Relaxed surfaces of TaAgBi2Te2O10 (P-1)

Miller indices refer to the conventional cell with roughly a = 5.9 Å, b = 6.6 Å, c = 6.7 Å, alpha = 88.8°, beta = 112.5°, gamma = 87.4°. A slab's termination, or an adsorbate's site, needn't be the most stable one. Unless it was free, the lattice is the bulk crystal's, which may come from another functional.

A (010) slab (4 Ag, 8 Bi, 40 O, 4 Ta and 8 Te atoms), relaxed in r2SCAN with the first 18 atoms held:
64
Lattice="6.6615 0 0 2.3138 10.7662 0 0 0 27.8429" pbc="T T F"
O 1.591 2.916 12.376
O 6.078 8.299 12.376
O 4.034 4.139 12.521
O 8.521 9.522 12.521
O 3.935 0.329 13.248
O 1.761 5.712 13.248
Te 2.45 3.992 13.644
Te 6.938 9.375 13.644
Ag 5.326 2.119 13.921
Ag 3.152 7.502 13.921
Te 1.541 0.247 14.199
Te 6.028 5.63 14.199
O 6.717 3.91 14.594
O 4.543 9.293 14.594
O 6.619 0.1 15.322
O 4.445 5.483 15.322
O 2.4 1.322 15.467
O 6.888 6.706 15.467
Te 1.594 0.443 7.682
Te 6.198 5.85 7.742
Ag 2.479 8.082 7.805
O 4.291 9.388 7.796
O 6.864 4.189 8.125
O 2.894 1.26 8.713
O 7.415 6.962 8.653
O 0.184 0.559 8.937
O 4.743 6.006 8.955
O 4.771 3.237 9.964
O 2.622 8.603 10.067
Bi 7.065 3.238 10.305
O 2.434 4.875 10.251
O 6.936 10.194 10.269
Bi 4.872 8.499 10.427
Ta 4.327 4.925 10.691
Ta 8.798 10.43 10.737
Bi 3.629 1.226 10.857
Bi 1.59 6.71 11.005
O 6.303 5.092 11.083
O 4.147 10.455 11.098
O 6.08 1.374 11.482
O 3.882 6.756 11.495
O 4.596 2.866 16.348
O 2.399 8.248 16.361
O 6.645 9.933 16.745
Bi 6.889 2.911 16.838
O 2.176 4.53 16.76
Bi 4.85 8.395 16.986
Ta 8.656 9.958 17.106
Ta 4.152 4.696 17.151
Bi 3.607 1.123 17.415
Bi 1.413 6.384 17.538
O 6.044 4.747 17.591
O 3.856 10.195 17.574
O 5.856 1.018 17.775
O 3.707 6.385 17.878
O 3.736 3.616 18.888
O 8.295 9.063 18.906
O 5.584 8.362 19.13
O 1.063 2.66 19.19
O 1.615 5.433 19.718
O 4.188 0.234 20.047
Ag 5.999 1.54 20.038
Te 2.281 3.772 20.101
Te 6.884 9.179 20.161

A (010) slab (2 Ag, 4 Bi, 20 O, 2 Ta and 4 Te atoms), relaxed in r2SCAN with the first 10 atoms held:
32
Lattice="5.8055 0 0 2.4944 6.1769 0 0 0 27.5654" pbc="T T F"
O 6.798 6.144 11.441
O 3.697 2.567 12.376
O 3.478 5.29 12.521
O 6.974 3.772 13.248
Te 3.021 3.767 13.644
Ag 5.835 5.732 13.921
Te 6.154 1.521 14.199
O 2.201 1.516 14.594
O 8.192 6.175 15.322
O 5.478 2.721 15.467
Te 6.057 1.625 7.618
O 2.076 1.307 7.788
Ag 5.35 5.344 7.841
O 5.799 3.248 8.514
O 5.358 0.45 8.931
O 4.605 5.623 10.01
O 2.26 4.084 10.285
Bi 3.078 1.594 10.45
Ta 2.857 5.88 10.744
O 1.004 1.595 11.074
Bi 6.088 3.912 11.073
O 4.908 5.37 16.294
O 2.521 3.738 16.733
Bi 3.341 1.342 16.974
Ta 3.193 5.608 17.171
O 1.246 1.244 17.587
Bi 6.34 3.729 17.58
O 7.155 5.829 17.831
O 3.92 4.902 18.904
O 3.896 2.11 19.013
O 1.475 3.536 19.685
Te 3.279 3.52 20.047

A (110) slab (3 Ag, 6 Bi, 30 O, 3 Ta and 6 Te atoms), relaxed in r2SCAN:
48
Lattice="6.6615 0 0 -2.3395 8.179 0 0 0 28.7857" pbc="T T F"
O -0.812 7.228 7.605
Te 2.736 0.441 7.795
O 1.91 7.668 8.385
O 2.837 5.071 9.014
Bi -1.434 5.567 9.016
O 2.23 1.21 9.416
Ta 2.328 6.53 9.991
O 4.226 7.069 10.067
O 0.327 6.225 10.249
Ag 4.053 2.277 10.424
O 4.989 4.288 11.001
O 4.182 0.009 11.21
Bi -0.377 7.985 11.465
O -0.389 1.782 11.725
Te 0.643 3.349 11.714
O 2.561 5.53 11.823
O 2.172 2.45 12.51
Te 4.179 4.866 12.645
O -1.713 6.538 12.881
Bi 5.279 0.348 13.205
O 0.001 4.181 13.272
O 0.544 8.136 13.586
O 4.407 2.083 14.195
Ta 2.479 1.697 14.393
Ag 1.31 5.786 14.393
O 0.552 1.31 14.591
O 2.075 3.437 15.199
O 2.618 7.391 15.514
Bi -0.32 3.045 15.581
O 4.333 5.034 15.905
Te -1.56 6.706 16.14
O 2.787 0.943 16.275
O 0.059 6.043 16.963
Te 4.316 0.044 17.072
O 5.348 1.611 17.061
Bi 2.997 3.587 17.321
O 0.777 3.384 17.575
O 4.292 7.285 17.785
Ag 0.906 1.117 18.361
O 2.292 5.347 18.537
O 5.055 4.503 18.718
Ta 0.291 5.043 18.795
O 2.729 2.183 19.37
Bi 4.053 6.006 19.77
O -0.218 6.501 19.771
O 0.71 3.905 20.401
Te 2.223 2.953 20.991
O 3.431 4.344 21.181

A (1-10) slab (3 Ag, 6 Bi, 30 O, 3 Ta and 6 Te atoms), relaxed in r2SCAN:
48
Lattice="6.6615 0 0 2.0083 8.6666 0 0 0 26.5762" pbc="T T F"
O 2.381 3.441 7.051
O 6.972 5.638 7.458
Te 1.393 2.062 7.783
Bi 2.689 5.575 7.777
O 6.656 2.974 8.716
O 3.465 7.508 8.823
O 4.493 4.691 8.87
Ag 4.674 1.932 8.953
Ta 6.444 5.165 9.13
O 2.495 1.712 9.248
O 1.72 5.054 9.596
O 6.037 6.926 9.794
Te 4.41 7.903 10.369
Bi 3.798 4.168 10.931
O 5.953 4.428 11.114
O 0.307 0.04 11.165
O 4.738 2.016 11.445
O 3.83 6.4 11.473
Bi 7.07 2.482 11.764
Te 8.196 7.279 12.106
O 1.572 4.244 12.825
O 6.641 8.197 12.856
O 2.39 1.221 12.952
Ta 4.322 1.505 13.288
Ag 5.326 5.839 13.288
O 6.254 1.79 13.624
O 4.012 3.48 13.72
O 2.419 7.433 13.751
Te 2.456 4.398 14.47
Bi 1.574 0.529 14.812
O 3.906 0.994 15.131
O 6.823 5.277 15.103
O 1.676 2.971 15.412
O 4.699 7.249 15.462
Bi 6.855 7.51 15.645
Te 6.243 3.775 16.207
O 4.615 4.751 16.782
O 2.271 6.623 16.98
O 6.149 1.299 17.328
Ta 4.208 6.512 17.446
Ag 3.97 1.079 17.623
O 6.16 6.987 17.706
O 7.187 4.17 17.753
O 1.988 0.037 17.86
Te 0.59 0.949 18.793
Bi 7.963 6.102 18.799
O 3.68 6.04 19.118
O 8.272 8.236 19.525

A (100) slab (4 Ag, 8 Bi, 40 O, 4 Ta and 8 Te atoms), relaxed in r2SCAN with the first 26 atoms held:
64
Lattice="6.6615 0 0 -0.3312 12.9653 0 0 0 25.6476" pbc="T T F"
O 4.61 4.283 10.89
O 4.445 10.766 10.89
O 1.927 2.2 10.997
Te 6.194 3.153 10.971
O 1.761 8.682 10.997
Te 6.028 9.636 10.971
O 4.06 0.334 11.94
Bi 1.546 6.327 11.917
O 3.895 6.817 11.94
Bi 1.381 12.81 11.917
O 0.392 4.356 12.119
O 0.226 10.839 12.119
Ag 3.318 2.766 12.824
Ag 3.152 9.249 12.824
O 6.244 1.176 13.528
O 6.078 7.659 13.528
O 2.576 5.198 13.707
Bi 4.924 5.688 13.731
O 2.41 11.681 13.707
Bi 4.758 12.171 13.731
Te 0.442 2.379 14.677
O 4.709 3.333 14.651
Te 0.276 8.862 14.677
O 4.543 9.815 14.651
O 2.025 1.249 14.758
O 1.86 7.732 14.758
Ag 4.885 9.772 7.961
O 1.631 1.466 8.201
O 1.29 7.908 8.197
O 4.859 5.627 8.346
O 4.622 11.957 8.347
Bi 0.426 5.8 8.492
Bi 0.479 12.452 8.514
Te 2.291 9.08 9.222
Te 2.583 2.662 9.278
O 0.322 3.696 9.349
O 3.939 8.042 9.325
O 0.135 10.213 9.328
O 4.143 1.533 9.414
O 2.182 12.199 9.945
O 2.368 5.705 9.973
Ta 4.177 12.668 10.04
Ta 4.299 6.144 10.061
O 6.455 0.097 10.248
O 6.282 6.537 10.308
O 0.188 5.478 15.34
O 0.015 11.918 15.4
Ta 2.171 5.871 15.587
Ta 1.962 12.312 15.608
O 4.102 6.31 15.675
O 3.957 12.782 15.702
O 2.328 10.482 16.234
O 6.336 1.802 16.32
O 2.531 3.973 16.323
O 6.149 8.319 16.299
Te 4.179 2.935 16.426
Te 3.887 9.353 16.37
Bi 5.66 12.528 17.133
Bi 6.045 6.215 17.156
O 1.849 0.058 17.301
O 1.612 6.388 17.302
O 4.839 10.549 17.446
O 5.18 4.107 17.45
Ag 1.586 2.243 17.686
